Relaxed structures from a DFT study of the aqueous cleavage of the Si-N bond of Si(NHSiH3)(NH2)2-NH2 (a cluster model of silicon nitride) by HF; 3 further explicit waters

They can include metastable forms and fragments. Learned potentials proposed many of the starting structures.

The reactants' complex (1 F, 17 H, 4 N, 3 O and 2 Si atoms, singlet), relaxed in B3LYP-D4 in a continuum of water:
27
pbc="F F F"
N 0.258 1.357 -0.797
Si -0.72 0.621 0.402
N -0.503 1.476 1.84
N -2.398 0.391 0.181
Si -3.706 1.42 0.682
N -0.038 -1.071 0.405
F 2.527 -1.222 1.014
O 3.01 -2.225 -1.316
O 2.964 1.304 0.37
O 0.43 -2.12 -2.207
H 0.07 2.337 -1.013
H 3.345 -3.127 -1.205
H -1.07 1.311 2.668
H 0.381 1.926 2.066
H -2.678 -0.393 -0.411
H -3.882 1.408 2.158
H -4.943 0.912 0.042
H -3.478 2.829 0.273
H -0.028 -1.491 -0.554
H 0.979 -1.113 0.725
H -0.574 -1.707 1.006
H 2.874 -1.874 -0.387
H 0.424 0.849 -1.666
H 2.097 1.455 -0.066
H 2.891 0.358 0.656
H 1.394 -2.182 -1.981
H 0.373 -1.431 -2.886

The products' complex (1 F, 17 H, 4 N, 3 O and 2 Si atoms, singlet), relaxed in B3LYP-D4 in a continuum of water:
27
pbc="F F F"
N -2.146 0.254 1.057
Si -0.568 0.965 1.327
N -0.691 1.852 -0.434
N 0.86 0.13 0.803
Si 1.75 -1.046 1.696
N 2.123 -0.666 -2.488
F -0.452 0.219 2.882
O -0.445 2.515 1.974
O -0.641 -0.268 -2.47
O -1.67 -2.013 -0.512
H -2.63 -0.075 1.89
H -1.877 -1.242 0.091
H -0.739 1.171 -1.217
H -1.508 2.465 -0.507
H 1.172 0.255 -0.157
H 2.391 -0.503 2.923
H 0.943 -2.226 2.107
H 2.835 -1.537 0.804
H 2.402 -1.464 -1.911
H -2.812 0.744 0.461
H 0.125 2.446 -0.607
H -0.357 2.521 2.938
H -1.001 -0.947 -1.858
H 0.347 -0.42 -2.471
H 2.452 -0.864 -3.436
H -2.53 -2.402 -0.73
H 2.665 0.135 -2.154

An intermediate (1 F, 17 H, 4 N, 3 O and 2 Si atoms, singlet), relaxed in B3LYP-D4 in a continuum of water:
27
pbc="F F F"
N -0.421 -1.476 0.156
Si -0.53 0.141 -0.529
N 0.939 1.097 -0.647
N -2.072 0.808 -0.989
Si -2.801 0.705 -2.548
N -0.763 0.862 1.327
F -0.294 -0.499 -2.115
O 1.568 0.196 3.031
O 3.065 -0.075 0.757
O 2.093 -2.648 0.437
H -0.824 -1.634 1.079
H -0.772 -2.203 -0.467
H 0.96 1.991 -0.158
H 1.273 1.244 -1.598
H -2.616 1.317 -0.295
H -4.102 1.424 -2.472
H -2 1.344 -3.626
H -3.087 -0.688 -2.984
H 0.034 0.637 1.951
H -1.604 0.493 1.781
H -0.859 1.882 1.337
H 1.894 0.939 3.56
H 2.199 0.125 2.269
H 2.341 0.343 0.209
H 2.903 -1.038 0.632
H 1.197 -2.214 0.315
H 2.281 -3.076 -0.412

An intermediate (1 F, 17 H, 4 N, 3 O and 2 Si atoms, singlet), relaxed in B3LYP-D4 in a continuum of water:
27
pbc="F F F"
N 0.939 -1.347 0.383
Si -0.379 -0.202 -0.599
N -1.235 0.023 0.919
N 0.906 0.901 -1
Si 0.736 2.405 -1.824
N -0.775 -1.585 -1.602
F -1.522 0.795 -1.426
O 0.046 2.061 2.293
O -2.699 -3.07 -0.18
O 2.27 0.439 2.337
H 0.504 -2.171 0.81
H 1.412 -0.824 1.142
H -2.209 0.308 0.824
H -1.182 -0.713 1.622
H 1.847 0.705 -0.667
H -0.155 3.373 -1.128
H 0.236 2.273 -3.218
H 2.09 3.02 -1.892
H -0.054 -2.284 -1.776
H 1.679 -1.7 -0.231
H -0.461 1.375 1.762
H 0.17 2.807 1.687
H 1.52 1.082 2.386
H -2.021 -2.554 -0.7
H -2.827 -3.885 -0.686
H 2.4 0.134 3.248
H -1.236 -1.366 -2.484

An intermediate (1 F, 17 H, 4 N, 3 O and 2 Si atoms, singlet), relaxed in B3LYP-D4 in a continuum of water:
27
pbc="F F F"
N 1.013 -1.244 2.665
Si 0.267 -0.558 1.29
N 2.004 -0.584 0.351
N 0.065 1.107 0.874
Si -1.274 2.115 1.298
N -0.351 -1.733 0.002
F -1.279 -0.589 2.031
O -2.303 1.668 -2.316
O 1.621 0.42 -2.331
O -0.807 -0.486 -2.243
H 2.009 -1.403 2.774
H 0.493 -1.42 3.519
H 1.942 -0.25 -0.634
H 2.68 0.027 0.821
H 0.795 1.575 0.34
H -1.469 2.244 2.766
H -0.986 3.468 0.755
H -2.567 1.661 0.721
H -1.222 -2.18 0.301
H 0.303 -2.493 -0.213
H 2.435 -1.514 0.323
H -2.807 1.663 -1.49
H -1.745 0.824 -2.282
H 0.672 0.05 -2.38
H 2.115 -0.043 -3.023
H -1.035 -1.102 -2.954
H -0.568 -1.222 -0.966
